Relaxed structures from a DFT study of the etch step CH3F(g) → CH3 (on 1 O) + F (on 1 Mg) (CH3F breaking its C-F bond) on bare MgO(100)

They can include metastable forms, forms that only their symmetry keeps from distorting, and reference structures, such as a clean host or a free molecule. Many lattices were held, and may come from another functional. Learned potentials proposed many of the starting structures, and made any amorphous part.

A slab (1 C, 1 F, 3 H, 48 Mg and 48 O atoms), relaxed in r2SCAN+rVV10 with the first 32 atoms held:
101
Lattice="11.8655 0 0 0 11.8655 0 0 0 20" pbc="T T F"
O 1.464 1.476 6
O 4.431 1.476 6
O 7.397 1.476 6
O 10.364 1.476 6
Mg 2.948 2.96 6.04
Mg 5.915 2.96 6.04
Mg 8.881 2.96 6.04
Mg 11.847 2.96 6.04
O 1.464 4.442 6
O 4.431 4.442 6
O 7.397 4.442 6
O 10.364 4.442 6
Mg 2.948 5.926 6.04
Mg 5.915 5.926 6.04
Mg 8.881 5.926 6.04
Mg 11.847 5.926 6.04
O 1.464 7.408 6
O 4.431 7.408 6
O 7.397 7.408 6
O 10.364 7.408 6
Mg 2.948 8.892 6.04
Mg 5.915 8.892 6.04
Mg 8.881 8.892 6.04
Mg 11.847 8.892 6.04
O 1.464 10.375 6
O 4.431 10.375 6
O 7.397 10.375 6
O 10.364 10.375 6
Mg 2.948 11.859 6.04
Mg 5.915 11.859 6.04
Mg 8.881 11.859 6.04
Mg 11.847 11.859 6.04
Mg 1.458 1.473 8.122
Mg 4.431 1.476 8.113
Mg 7.399 1.477 8.115
Mg 10.367 1.471 8.122
O 2.949 2.96 8.115
O 5.912 2.959 8.115
O 8.879 2.962 8.113
O 11.848 2.961 8.115
Mg 1.464 4.442 8.114
Mg 4.432 4.444 8.114
Mg 7.398 4.442 8.115
Mg 10.363 4.443 8.115
O 2.948 5.925 8.116
O 5.914 5.926 8.115
O 8.88 5.926 8.115
O 11.848 5.926 8.115
Mg 1.464 7.411 8.115
Mg 4.432 7.407 8.115
Mg 7.398 7.41 8.115
Mg 10.363 7.41 8.116
O 2.95 8.892 8.114
O 5.913 8.892 8.116
O 8.879 8.89 8.113
O 11.849 8.891 8.116
Mg 1.458 10.379 8.122
Mg 4.432 10.375 8.113
Mg 7.399 10.375 8.115
Mg 10.368 10.381 8.123
O 2.949 11.858 8.114
O 5.913 11.858 8.115
O 8.877 11.859 8.113
O 11.849 11.859 8.127
O 1.476 1.484 10.241
O 4.431 1.476 10.236
O 7.394 1.476 10.232
O 10.353 1.487 10.221
Mg 2.947 2.963 10.18
Mg 5.917 2.96 10.187
Mg 8.88 2.959 10.185
Mg 11.844 2.96 10.184
O 1.464 4.444 10.234
O 4.431 4.442 10.234
O 7.397 4.443 10.233
O 10.364 4.445 10.232
Mg 2.948 5.926 10.187
Mg 5.914 5.926 10.187
Mg 8.882 5.927 10.188
Mg 11.845 5.927 10.188
O 1.465 7.407 10.235
O 4.431 7.409 10.234
O 7.397 7.408 10.233
O 10.364 7.407 10.233
Mg 2.948 8.889 10.182
Mg 5.917 8.893 10.187
Mg 8.881 8.894 10.186
Mg 11.846 8.896 10.187
O 1.477 10.369 10.237
O 4.432 10.375 10.235
O 7.395 10.376 10.231
O 10.353 10.366 10.22
Mg 2.954 11.857 10.17
Mg 5.916 11.858 10.187
Mg 8.883 11.859 10.186
Mg 11.835 11.858 10.268
F 11.835 11.837 12.446
H 1.725 0.93 12.723
H 1.727 11.023 13.043
C 1.179 0.093 13.16
H 0.922 0.278 14.203

A slab (1 C, 1 F, 3 H, 48 Mg and 48 O atoms), relaxed in r2SCAN+rVV10 with the first 32 atoms held:
101
Lattice="11.8655 0 0 0 11.8655 0 0 0 20" pbc="T T F"
O 1.464 1.476 6
O 4.431 1.476 6
O 7.397 1.476 6
O 10.364 1.476 6
Mg 2.948 2.96 6.04
Mg 5.915 2.96 6.04
Mg 8.881 2.96 6.04
Mg 11.847 2.96 6.04
O 1.464 4.442 6
O 4.431 4.442 6
O 7.397 4.442 6
O 10.364 4.442 6
Mg 2.948 5.926 6.04
Mg 5.915 5.926 6.04
Mg 8.881 5.926 6.04
Mg 11.847 5.926 6.04
O 1.464 7.408 6
O 4.431 7.408 6
O 7.397 7.408 6
O 10.364 7.408 6
Mg 2.948 8.892 6.04
Mg 5.915 8.892 6.04
Mg 8.881 8.892 6.04
Mg 11.847 8.892 6.04
O 1.464 10.375 6
O 4.431 10.375 6
O 7.397 10.375 6
O 10.364 10.375 6
Mg 2.948 11.859 6.04
Mg 5.915 11.859 6.04
Mg 8.881 11.859 6.04
Mg 11.847 11.859 6.04
Mg 1.448 1.46 8.034
O 0.006 0.017 8.131
O 2.93 0.021 8.143
Mg 4.436 1.472 8.123
Mg 7.406 1.473 8.114
Mg 10.375 1.451 8.146
O 0.009 2.941 8.143
O 2.929 2.94 8.135
O 5.907 2.961 8.114
O 8.883 2.963 8.111
Mg 1.461 4.446 8.123
Mg 7.401 4.443 8.115
Mg 10.354 4.448 8.112
Mg 4.443 4.456 8.106
O 2.949 5.919 8.114
O 5.915 5.926 8.111
O 8.879 5.924 8.111
O 11.847 5.918 8.111
Mg 1.461 7.418 8.113
Mg 4.433 7.412 8.115
Mg 7.4 7.412 8.111
Mg 10.361 7.415 8.116
O 2.953 8.893 8.11
O 5.912 8.89 8.111
O 8.872 8.883 8.103
O 11.849 8.887 8.111
Mg 1.44 10.386 8.145
Mg 4.437 10.366 8.112
Mg 7.405 10.372 8.116
Mg 10.374 10.386 8.13
O 5.907 11.858 8.112
O 8.876 11.86 8.112
O 4.421 1.476 10.228
O 7.39 1.476 10.225
O 10.358 1.501 10.212
Mg 3.025 3.037 10.174
Mg 5.935 2.958 10.187
Mg 8.871 2.953 10.191
Mg 11.768 3.003 10.198
O 1.465 4.432 10.227
O 7.397 4.442 10.229
O 4.446 4.457 10.225
O 10.355 4.456 10.226
Mg 2.948 5.946 10.187
Mg 5.921 5.934 10.188
Mg 8.881 5.931 10.19
Mg 11.841 5.941 10.187
O 1.465 7.401 10.224
O 4.431 7.408 10.227
O 7.395 7.406 10.226
O 10.363 7.398 10.223
Mg 2.942 8.882 10.19
Mg 5.921 8.891 10.19
Mg 8.878 8.89 10.186
Mg 11.84 8.895 10.206
O 10.317 10.328 10.173
O 1.491 10.367 10.207
O 4.446 10.366 10.226
O 7.387 10.375 10.223
Mg 2.993 11.779 10.199
Mg 5.93 11.853 10.187
Mg 8.885 11.85 10.205
O 1.53 1.542 10.587
Mg 11.732 11.74 10.565
C 1.769 1.78 12.016
H 2.828 1.594 12.257
H 1.555 2.833 12.266
F 11.698 11.678 12.412
H 1.125 1.114 12.604

A slab (1 C, 1 F, 3 H, 48 Mg and 48 O atoms), relaxed in r2SCAN+rVV10 with the first 32 atoms held:
101
Lattice="11.8655 0 0 0 11.8655 0 0 0 20" pbc="T T F"
O 1.464 1.476 6
O 4.431 1.476 6
O 7.397 1.476 6
O 10.364 1.476 6
Mg 2.948 2.96 6.04
Mg 5.915 2.96 6.04
Mg 8.881 2.96 6.04
Mg 11.847 2.96 6.04
O 1.464 4.442 6
O 4.431 4.442 6
O 7.397 4.442 6
O 10.364 4.442 6
Mg 2.948 5.926 6.04
Mg 5.915 5.926 6.04
Mg 8.881 5.926 6.04
Mg 11.847 5.926 6.04
O 1.464 7.408 6
O 4.431 7.408 6
O 7.397 7.408 6
O 10.364 7.408 6
Mg 2.948 8.892 6.04
Mg 5.915 8.892 6.04
Mg 8.881 8.892 6.04
Mg 11.847 8.892 6.04
O 1.464 10.375 6
O 4.431 10.375 6
O 7.397 10.375 6
O 10.364 10.375 6
Mg 2.948 11.859 6.04
Mg 5.915 11.859 6.04
Mg 8.881 11.859 6.04
Mg 11.847 11.859 6.04
Mg 1.461 1.471 8.122
Mg 4.431 1.475 8.114
Mg 7.398 1.477 8.115
Mg 10.368 1.469 8.122
O 2.949 2.961 8.114
O 5.914 2.96 8.115
O 8.88 2.961 8.114
O 11.847 2.961 8.114
Mg 1.466 4.443 8.113
Mg 4.432 4.444 8.115
Mg 7.397 4.443 8.114
Mg 10.363 4.445 8.113
O 2.948 5.925 8.115
O 5.914 5.926 8.115
O 8.88 5.925 8.115
O 11.847 5.924 8.115
Mg 1.465 7.412 8.115
Mg 4.431 7.409 8.115
Mg 7.398 7.411 8.115
Mg 10.364 7.41 8.115
O 2.951 8.89 8.113
O 5.914 8.892 8.115
O 8.879 8.89 8.113
O 11.847 8.889 8.113
Mg 1.46 10.378 8.122
Mg 4.431 10.376 8.115
Mg 7.398 10.374 8.115
Mg 10.369 10.38 8.122
O 2.95 11.86 8.115
O 5.915 11.859 8.115
O 8.879 11.86 8.115
O 11.848 11.86 8.128
O 1.473 1.487 10.238
O 4.433 1.477 10.234
O 7.397 1.477 10.234
O 10.356 1.489 10.238
Mg 2.95 2.96 10.181
Mg 5.915 2.96 10.187
Mg 8.877 2.961 10.181
Mg 11.848 2.964 10.17
O 1.465 4.444 10.236
O 4.432 4.443 10.234
O 7.398 4.444 10.233
O 10.364 4.443 10.236
Mg 2.949 5.928 10.187
Mg 5.914 5.928 10.187
Mg 8.882 5.928 10.187
Mg 11.846 5.929 10.186
O 1.465 7.406 10.232
O 4.432 7.409 10.233
O 7.397 7.409 10.232
O 10.364 7.406 10.232
Mg 2.946 8.893 10.186
Mg 5.916 8.894 10.188
Mg 8.882 8.893 10.186
Mg 11.849 8.894 10.187
O 1.475 10.366 10.221
O 4.434 10.376 10.232
O 7.396 10.376 10.232
O 10.355 10.365 10.221
Mg 2.948 11.856 10.185
Mg 5.914 11.858 10.187
Mg 8.883 11.856 10.185
Mg 11.848 11.847 10.269
F 11.849 11.863 12.454
H 10.924 1.746 12.882
H 0.858 1.771 12.888
C 11.83 1.212 13.17
H 11.831 0.961 14.23
